Relaxed crystal structures

Sc2NiGa3 (Cm), relaxed in r2SCAN:
{"group": "Cm", "cell": {"a": 9.718, "b": 4.197, "c": 6.579, "beta": 131.77}, "sites": [["Sc", "2a", 0, 0, 0], ["Sc", "2a", 0.0729, 0, 0.5724], ["Ni", "2a", 0.3617, 0, 0.5627], ["Ga", "2a", 0.3677, 0, 0.1834], ["Ga", "2a", 0.6805, 0, 0.9542], ["Ga", "2a", 0.7087, 0, 0.4195]]}

Sc2PtSi3 (Fmmm), relaxed in r2SCAN:
{"group": "Fmmm", "cell": {"a": 7.606, "b": 7.941, "c": 13.798}, "sites": [["Sc", "8f", 0.25, 0.25, 0.25], ["Sc", "8g", 0.2455, 0, 0], ["Pt", "8i", 0, 0, 0.3321], ["Si", "8i", 0, 0, 0.1648], ["Si", "16m", 0, 0.2498, 0.0827]]}

Sc2PtSi3 (P21/m), relaxed in r2SCAN:
{"group": "P2_1/m", "cell": {"a": 6.418, "b": 3.986, "c": 7.6, "beta": 91.99}, "sites": [["Sc", "2e", 0.0129, 0.25, 0.678], ["Sc", "2e", 0.5089, 0.25, 0.8207], ["Pt", "2e", 0.1705, 0.25, 0.0802], ["Si", "2e", 0.6897, 0.25, 0.409], ["Si", "2e", 0.7878, 0.25, 0.103], ["Si", "2e", 0.2924, 0.25, 0.3874]]}

Sc4Pt3Zn (R-3m), relaxed in r2SCAN:
{"group": "R-3m", "cell": {"a": 4.652, "c": 22.886}, "sites": [["Sc", "6c", 0, 0, 0.123], ["Sc", "6c", 0, 0, 0.3732], ["Pt", "3a", 0, 0, 0], ["Pt", "6c", 0, 0, 0.2447], ["Zn", "3b", 0, 0, 0.5]]}
